Relaxed structures from a DFT study of these cases:
- (ethylcyclopentadienyl)(pyrrolyl)ruthenium adsorbed on Cu2O(100) with 5.6 bridging OH per nm² (a model of copper's native oxide)
- the reaction O-H* + Ru(EtCp)(NC4H4) → O-Ru(EtCp)* + pyrrole (Ru(EtCp)(NC4H4) = (ethylcyclopentadienyl)(pyrrolyl)ruthenium) on Cu2O(100) with 5.6 bridging OH per nm² (a model of copper's native oxide)
- the reaction Ru(EtCp)(NC4H4) → C11H12NRu* + H* (by C-H scission; Ru(EtCp)(NC4H4) = (ethylcyclopentadienyl)(pyrrolyl)ruthenium) on Cu2O(100) with 5.6 bridging OH per nm² (a model of copper's native oxide)
- the reaction O-H* + Ru(EtCp)(NC4H4) → O-Ru(NC4H4)* + EtCpH (Ru(EtCp)(NC4H4) = (ethylcyclopentadienyl)(pyrrolyl)ruthenium) on Cu2O(100) with 5.6 bridging OH per nm² (a model of copper's native oxide)
- the reaction Ru(EtCp)(NC4H4) → Ru(NC4H4)* + EtCp* (Ru(EtCp)(NC4H4) = (ethylcyclopentadienyl)(pyrrolyl)ruthenium) on Cu2O(100) with 5.6 bridging OH per nm² (a model of copper's native oxide)

They can include metastable forms and reference structures, such as a clean host or a free molecule. Learned potentials proposed many of the starting structures, and made any amorphous part.

A slab (C11Cu64H29NO40Ru), relaxed in r2SCAN+rVV10 with the first 56 atoms held:
146
Lattice="11.9648 0 0 0 11.9648 0 0 0 32.5" pbc="T T F"
H 2.984 0.804 6.008
H 8.967 0.816 6.012
H 5.975 3.802 6.002
H 11.955 3.81 6.005
H 2.991 6.791 6.003
H 8.97 6.787 6
H -0.001 9.783 6.015
H 5.982 9.79 6.003
O 5.976 2.989 6.521
O 11.957 2.994 6.521
O 2.989 5.976 6.522
O 8.971 5.975 6.521
O 5.98 8.975 6.521
O 11.962 8.967 6.53
O 2.984 11.954 6.526
O 8.966 11.963 6.525
Cu 1.565 0.014 7.71
Cu 4.402 0.014 7.711
Cu 7.549 0.019 7.712
Cu 10.384 0.017 7.71
Cu 1.411 3.013 7.706
Cu 4.558 3.011 7.706
Cu 7.394 3.013 7.707
Cu 10.54 3.014 7.707
Cu 1.57 6.001 7.706
Cu 4.406 5.999 7.708
Cu 7.552 5.999 7.706
Cu 10.388 6.001 7.708
Cu 1.416 8.988 7.714
Cu 4.563 8.997 7.706
Cu 7.397 8.995 7.708
Cu 10.542 8.988 7.713
O 5.975 0.001 8.656
O 2.984 2.988 8.651
O 8.967 2.99 8.653
O 5.98 5.982 8.652
O 11.962 5.983 8.652
O 2.992 8.972 8.655
O 8.968 8.971 8.656
O 11.957 11.963 8.655
Cu 2.983 1.487 9.714
Cu 5.978 1.505 9.71
Cu 8.969 1.488 9.714
Cu 11.958 1.503 9.708
Cu 2.985 4.491 9.708
Cu 5.98 4.481 9.716
Cu 8.97 4.493 9.71
Cu 11.96 4.482 9.714
Cu 2.989 7.469 9.715
Cu 5.978 7.486 9.708
Cu 8.969 7.469 9.718
Cu 11.961 7.485 9.71
Cu 2.986 10.476 9.71
Cu 5.977 10.464 9.717
Cu 8.969 10.476 9.71
Cu 11.958 10.46 9.715
O 9.124 0.003 10.794
O 5.948 2.993 10.804
O 11.924 2.991 10.787
O 3.008 5.976 10.788
O 8.944 5.977 10.795
O 0.049 8.97 10.774
O 5.855 8.967 10.78
O 2.951 11.96 10.794
Cu 7.569 0.017 11.768
Cu 1.462 2.983 11.836
Cu 10.393 2.991 11.798
Cu 10.468 6.008 11.822
Cu 7.394 8.996 11.774
Cu 10.487 9.003 11.781
Cu 4.51 11.963 11.772
Cu 1.511 0.013 11.948
Cu 4.434 2.953 11.87
Cu 7.437 2.98 11.898
Cu 4.475 5.945 11.895
Cu 1.514 5.969 11.853
Cu 7.448 5.958 11.866
Cu 4.399 8.945 11.912
Cu 1.475 8.975 11.921
Cu 10.566 0.063 11.965
O 8.943 9.045 12.755
O 6.047 11.953 12.785
O 2.92 2.902 12.938
O 0.003 6.003 12.894
O 8.964 2.993 12.965
O 5.972 5.937 12.963
O 2.928 8.947 13.029
O 0.071 0.076 13.075
Cu 11.744 4.398 13.743
Cu 8.919 7.499 13.725
Cu 5.981 1.528 13.811
Cu 6.037 10.384 13.779
Cu 11.73 10.364 13.805
Cu 8.859 10.57 13.774
Cu 3.247 1.338 13.872
Cu 8.779 1.431 13.916
Cu 5.977 4.367 13.914
Cu 2.932 4.477 13.871
Cu 8.876 4.603 13.866
Cu 2.952 7.353 13.925
Cu 6.011 7.541 13.859
Cu 11.813 7.553 13.859
Cu 3.312 10.513 13.896
O 11.497 2.87 14.722
Cu 0.924 0.451 14.76
O 8.87 6.123 14.941
O 3.952 11.915 14.888
O 5.891 2.917 15.023
O 2.862 5.897 15.046
O 6.063 8.985 15.009
O 11.533 8.953 15.01
O 8.658 11.915 15.028
H 0.34 2.59 15.186
H 7.737 11.89 15.331
H 9.699 6.122 15.438
H 6.906 8.964 15.479
H 3.619 5.865 15.643
H 0.289 9.071 15.644
H 6.611 2.864 15.694
Ru 9.789 3.039 15.768
H 3.538 11.899 15.779
H 4.235 1.953 16.631
H 2.398 3.627 16.59
H 11.411 11.539 16.642
C 1.173 1.045 16.706
H 0.636 1.982 16.817
C 0.509 11.713 16.774
N 7.994 2.845 16.921
H 8.028 4.984 16.868
C 8.568 4.084 17.12
C 2.485 0.88 17.273
H 8.766 0.858 17.255
C 8.957 1.917 17.316
C 1.434 10.8 17.292
C 3.505 1.965 17.452
C 2.911 3.367 17.521
H 1.256 9.75 17.49
C 2.631 11.495 17.596
C 9.882 3.967 17.688
H 3.696 4.11 17.675
C 10.124 2.568 17.824
H 10.537 4.777 17.971
H 3.524 11.049 18.019
H 10.996 2.081 18.232
H 2.191 3.46 18.339
H 4.081 1.762 18.361

A slab (Cu64H16O40), relaxed in r2SCAN+rVV10 with the first 56 atoms held:
120
Lattice="11.9648 0 0 0 11.9648 0 0 0 32.5" pbc="T T F"
H 2.984 0.804 6.008
H 8.967 0.816 6.012
H 5.975 3.802 6.002
H 11.955 3.81 6.005
H 2.991 6.791 6.003
H 8.97 6.787 6
H -0.001 9.783 6.015
H 5.982 9.79 6.003
O 5.976 2.989 6.521
O 11.957 2.994 6.521
O 2.989 5.976 6.522
O 8.971 5.975 6.521
O 5.98 8.975 6.521
O 11.962 8.967 6.53
O 2.984 11.954 6.526
O 8.966 11.963 6.525
Cu 1.565 0.014 7.71
Cu 4.402 0.014 7.711
Cu 7.549 0.019 7.712
Cu 10.384 0.017 7.71
Cu 1.411 3.013 7.706
Cu 4.558 3.011 7.706
Cu 7.394 3.013 7.707
Cu 10.54 3.014 7.707
Cu 1.57 6.001 7.706
Cu 4.406 5.999 7.708
Cu 7.552 5.999 7.706
Cu 10.388 6.001 7.708
Cu 1.416 8.988 7.714
Cu 4.563 8.997 7.706
Cu 7.397 8.995 7.708
Cu 10.542 8.988 7.713
O 5.975 0.001 8.656
O 2.984 2.988 8.651
O 8.967 2.99 8.653
O 5.98 5.982 8.652
O 11.962 5.983 8.652
O 2.992 8.972 8.655
O 8.968 8.971 8.656
O 11.957 11.963 8.655
Cu 2.983 1.487 9.714
Cu 5.978 1.505 9.71
Cu 8.969 1.488 9.714
Cu 11.958 1.503 9.708
Cu 2.985 4.491 9.708
Cu 5.98 4.481 9.716
Cu 8.97 4.493 9.71
Cu 11.96 4.482 9.714
Cu 2.989 7.469 9.715
Cu 5.978 7.486 9.708
Cu 8.969 7.469 9.718
Cu 11.961 7.485 9.71
Cu 2.986 10.476 9.71
Cu 5.977 10.464 9.718
Cu 8.969 10.476 9.71
Cu 11.958 10.46 9.715
O 5.97 2.99 10.793
O 11.958 2.99 10.789
O 2.992 5.977 10.788
O 8.973 5.977 10.793
O 5.981 8.971 10.788
O 11.959 8.97 10.792
O 2.991 11.962 10.79
O 8.971 11.962 10.791
Cu 1.482 2.985 11.869
Cu 4.479 2.986 11.871
Cu 7.461 2.986 11.868
Cu 10.463 2.986 11.86
Cu 1.505 5.978 11.867
Cu 4.482 5.973 11.865
Cu 7.484 5.976 11.87
Cu 10.47 5.982 11.86
Cu 1.491 8.967 11.861
Cu 4.494 8.968 11.865
Cu 7.472 8.967 11.862
Cu 10.471 8.967 11.871
Cu 1.504 11.957 11.869
Cu 4.483 11.961 11.866
Cu 7.484 11.959 11.869
Cu 10.468 11.953 11.859
O 2.979 2.984 12.933
O 8.964 2.985 12.929
O 0.004 5.985 12.926
O 5.983 5.975 12.929
O 2.993 8.967 12.921
O 8.968 8.966 12.928
O 0.002 11.949 12.926
O 5.984 11.959 12.929
Cu 2.988 1.411 13.879
Cu 9.01 1.413 13.88
Cu 0.002 1.559 13.869
Cu 5.984 1.567 13.874
Cu 0.002 4.41 13.869
Cu 5.984 4.403 13.875
Cu 2.984 4.557 13.877
Cu 9.01 4.555 13.881
Cu 3 7.399 13.874
Cu 8.988 7.389 13.868
Cu 5.996 7.548 13.875
Cu 0.016 7.556 13.877
Cu 0.015 10.379 13.877
Cu 5.997 10.386 13.876
Cu 3.004 10.535 13.874
Cu 8.988 10.544 13.867
O 0.049 2.984 15.043
O 5.954 2.985 15.059
O 2.942 5.982 15.052
O 8.995 5.976 15.065
O 5.97 8.967 15.059
O 11.941 8.967 15.07
O 2.951 11.951 15.054
O 8.997 11.957 15.063
H 6.761 2.985 15.587
H 11.219 2.984 15.589
H 3.731 5.972 15.608
H 9.823 6.008 15.56
H 0.784 8.967 15.598
H 6.778 8.966 15.586
H 9.826 11.925 15.557
H 3.743 11.96 15.604

A slab (C7Cu64H24O40Ru), relaxed in r2SCAN+rVV10 with the first 56 atoms held:
136
Lattice="11.9648 0 0 0 11.9648 0 0 0 32.5" pbc="T T F"
H 2.984 0.804 6.008
H 8.967 0.816 6.012
H 5.975 3.802 6.002
H 11.955 3.81 6.005
H 2.991 6.791 6.003
H 8.97 6.787 6
H -0.001 9.783 6.015
H 5.982 9.79 6.003
O 5.976 2.989 6.521
O 11.957 2.994 6.521
O 2.989 5.976 6.522
O 8.971 5.975 6.521
O 5.98 8.975 6.521
O 11.962 8.967 6.53
O 2.984 11.954 6.526
O 8.966 11.963 6.525
Cu 1.565 0.014 7.71
Cu 4.402 0.014 7.711
Cu 7.549 0.019 7.712
Cu 10.384 0.017 7.71
Cu 1.411 3.013 7.706
Cu 4.558 3.011 7.706
Cu 7.394 3.013 7.707
Cu 10.54 3.014 7.707
Cu 1.57 6.001 7.706
Cu 4.406 5.999 7.708
Cu 7.552 5.999 7.706
Cu 10.388 6.001 7.708
Cu 1.416 8.988 7.714
Cu 4.563 8.997 7.706
Cu 7.397 8.995 7.708
Cu 10.542 8.988 7.713
O 5.975 0.001 8.656
O 2.984 2.988 8.651
O 8.967 2.99 8.653
O 5.98 5.982 8.652
O 11.962 5.983 8.652
O 2.992 8.972 8.655
O 8.968 8.971 8.656
O 11.957 11.963 8.655
Cu 2.983 1.487 9.714
Cu 5.978 1.505 9.71
Cu 8.969 1.488 9.714
Cu 11.958 1.503 9.708
Cu 2.985 4.491 9.708
Cu 5.98 4.481 9.716
Cu 8.97 4.493 9.71
Cu 11.96 4.482 9.714
Cu 2.989 7.469 9.715
Cu 5.978 7.486 9.708
Cu 8.969 7.469 9.718
Cu 11.961 7.485 9.71
Cu 2.986 10.476 9.71
Cu 5.977 10.464 9.718
Cu 8.969 10.476 9.71
Cu 11.958 10.46 9.715
O 2.999 -0.001 10.79
O 0.006 2.989 10.781
O 5.911 2.99 10.799
O 3.009 5.975 10.79
O 8.983 5.977 10.796
O 6.052 8.971 10.784
O 11.894 8.971 10.786
O 8.984 11.962 10.795
Cu 1.509 3.003 11.837
Cu 7.424 2.984 11.845
Cu 10.458 2.981 11.827
Cu 1.455 8.958 11.799
Cu 4.535 8.952 11.808
Cu 4.496 0.014 11.855
Cu 7.493 0.012 11.869
Cu 4.451 2.999 11.931
Cu 1.517 6.009 11.858
Cu 4.499 5.959 11.867
Cu 7.498 5.956 11.879
Cu 10.482 6.006 11.867
Cu 7.517 8.965 11.894
Cu 10.447 8.969 11.914
Cu 1.509 11.93 11.861
Cu 10.476 11.936 11.876
O 2.992 8.933 12.795
O 5.988 0.026 12.929
O 8.947 2.978 12.874
O 5.994 5.943 12.939
O 0.025 6.059 12.925
O 0.021 11.895 12.933
O 2.942 3.02 12.99
O 8.978 8.965 13.013
Cu 11.951 1.545 13.82
Cu 11.938 4.456 13.829
Cu 3.059 7.424 13.825
Cu 6.032 10.395 13.843
Cu 3.07 10.476 13.771
Cu 8.991 1.428 13.861
Cu 6.015 1.591 13.89
Cu 6.022 4.383 13.904
Cu 9.032 4.531 13.854
Cu 9.023 7.369 13.919
Cu 6.031 7.533 13.858
Cu 0.09 7.597 13.921
Cu 0.099 10.357 13.926
Cu 8.977 10.56 13.92
Cu 2.957 1.465 13.99
Cu 2.952 4.544 14.039
O 11.717 2.997 14.862
O 6.022 8.969 15.024
O 3.187 11.854 14.979
O 8.93 0.035 15.075
O 6.016 2.982 15.115
O 9.039 5.925 15.071
O 3.119 6.087 15.082
O 0.127 8.976 15.154
H 4.094 11.837 15.317
H 3.995 6.105 15.489
H 6.84 8.973 15.536
H 9.718 0.039 15.633
H 6.855 2.973 15.594
H 9.869 5.911 15.564
H 0.98 8.967 15.606
Ru 1.492 3.014 15.779
H 11.386 0.834 16.461
H 4.063 4.119 16.738
H 3.785 1.485 16.795
H 1.691 11.8 16.984
C 3.026 2.194 17.082
C 3.173 3.599 17.057
C 11.616 0.379 17.431
H 11.294 11.3 17.424
C 1.699 1.862 17.534
C 1.935 4.18 17.483
H 1.725 5.237 17.54
C 1.152 0.479 17.684
C 1.03 3.111 17.808
H 11.036 0.907 18.191
H 0.016 3.226 18.165
H 1.382 0.114 18.694

A slab (C11Cu64H29NO40Ru), relaxed in r2SCAN+rVV10 with the first 56 atoms held:
146
Lattice="11.9648 0 0 0 11.9648 0 0 0 32.5" pbc="T T F"
H 2.984 0.804 6.008
H 8.967 0.816 6.012
H 5.975 3.802 6.002
H 11.955 3.81 6.005
H 2.991 6.791 6.003
H 8.97 6.787 6
H -0.001 9.783 6.015
H 5.982 9.79 6.003
O 5.976 2.989 6.521
O 11.957 2.994 6.521
O 2.989 5.976 6.522
O 8.971 5.975 6.521
O 5.98 8.975 6.521
O 11.962 8.967 6.53
O 2.984 11.954 6.526
O 8.966 11.963 6.525
Cu 1.565 0.014 7.71
Cu 4.402 0.014 7.711
Cu 7.549 0.019 7.712
Cu 10.384 0.017 7.71
Cu 1.411 3.013 7.706
Cu 4.558 3.011 7.706
Cu 7.394 3.013 7.707
Cu 10.54 3.014 7.707
Cu 1.57 6.001 7.706
Cu 4.406 5.999 7.708
Cu 7.552 5.999 7.706
Cu 10.388 6.001 7.708
Cu 1.416 8.988 7.714
Cu 4.563 8.997 7.706
Cu 7.397 8.995 7.708
Cu 10.542 8.988 7.713
O 5.975 0.001 8.656
O 2.984 2.988 8.651
O 8.967 2.99 8.653
O 5.98 5.982 8.652
O 11.962 5.983 8.652
O 2.992 8.972 8.655
O 8.968 8.971 8.656
O 11.957 11.963 8.655
Cu 2.983 1.487 9.714
Cu 5.978 1.505 9.71
Cu 8.969 1.488 9.714
Cu 11.958 1.503 9.708
Cu 2.985 4.491 9.708
Cu 5.98 4.481 9.716
Cu 8.97 4.493 9.71
Cu 11.96 4.482 9.714
Cu 2.989 7.469 9.715
Cu 5.978 7.486 9.708
Cu 8.969 7.469 9.718
Cu 11.961 7.485 9.71
Cu 2.986 10.476 9.71
Cu 5.977 10.464 9.718
Cu 8.969 10.476 9.71
Cu 11.958 10.46 9.715
O 0.018 2.99 10.79
O 6.022 2.989 10.792
O 2.978 5.979 10.785
O 8.868 5.977 10.791
O 0.016 8.972 10.794
O 5.999 8.969 10.784
O 2.993 11.962 10.788
O 8.978 11.962 10.795
Cu 10.491 0.009 11.847
Cu 1.534 2.983 11.843
Cu 1.44 5.991 11.797
Cu 10.382 5.993 11.824
Cu 1.506 0.02 11.868
Cu 4.482 0.008 11.863
Cu 4.558 2.986 11.892
Cu 7.491 2.971 11.892
Cu 10.492 2.997 11.87
Cu 4.434 5.939 11.905
Cu 7.397 5.946 11.902
Cu 1.52 9.001 11.863
Cu 4.525 8.987 11.871
Cu 7.481 8.97 11.865
Cu 10.482 8.966 11.862
Cu 7.49 11.961 11.876
O 0.012 0.035 12.936
O 5.98 0.012 12.927
O 3.044 2.981 12.91
O 8.995 2.98 12.949
O 11.897 6.018 12.851
O 3.033 9.032 12.926
O 8.977 8.965 12.927
O 5.911 5.881 12.994
Cu 11.934 4.456 13.83
Cu 2.758 4.561 13.799
Cu 2.812 7.462 13.84
Cu 11.937 7.578 13.83
Cu 6.04 10.378 13.833
Cu 2.914 1.431 13.882
Cu 9.163 1.409 13.879
Cu 6.168 1.534 13.937
Cu 0.055 1.621 13.877
Cu 6.12 4.312 13.931
Cu 9.034 4.566 13.881
Cu 8.99 7.392 13.877
Cu 6.007 7.485 13.879
Cu 0.032 10.405 13.856
Cu 9.138 10.536 13.86
Cu 2.944 10.582 13.899
O 2.382 6.013 14.861
O 11.944 3.055 15.036
O 6.037 8.946 15.006
O 11.923 8.984 15.041
O 2.798 0.023 15.075
O 8.983 5.979 15.073
O 9.293 11.949 15.05
O 6.44 2.933 15.185
H 7.395 2.913 15.359
H 10.179 11.935 15.436
H 6.851 8.932 15.526
H 3.606 0.135 15.617
H 0.793 3.135 15.564
H 9.8 5.992 15.589
H 0.769 8.952 15.564
H 2.838 5.868 15.713
H 7.459 11.42 16.215
H 4.867 10.665 16.427
Ru 5.43 1.564 16.552
N 3.945 3.018 16.57
H 2.135 1.92 16.8
H 5.315 4.651 16.753
C 2.629 2.872 16.932
C 4.305 4.3 16.909
C 6.726 11.808 16.906
C 5.345 11.441 17.013
C 2.151 4.044 17.492
C 3.233 4.962 17.49
H 2.672 11.717 17.781
C 6.951 0.88 17.85
H 1.148 4.22 17.854
H 3.243 5.962 17.898
H 7.881 1.413 17.992
C 4.721 0.229 18.065
C 3.344 0.024 18.601
C 5.725 1.117 18.574
H 2.971 0.966 19.013
H 3.665 9.944 19.265
H 5.578 1.852 19.352
C 3.32 10.896 19.672
H 2.309 10.754 20.059
H 3.971 11.156 20.509
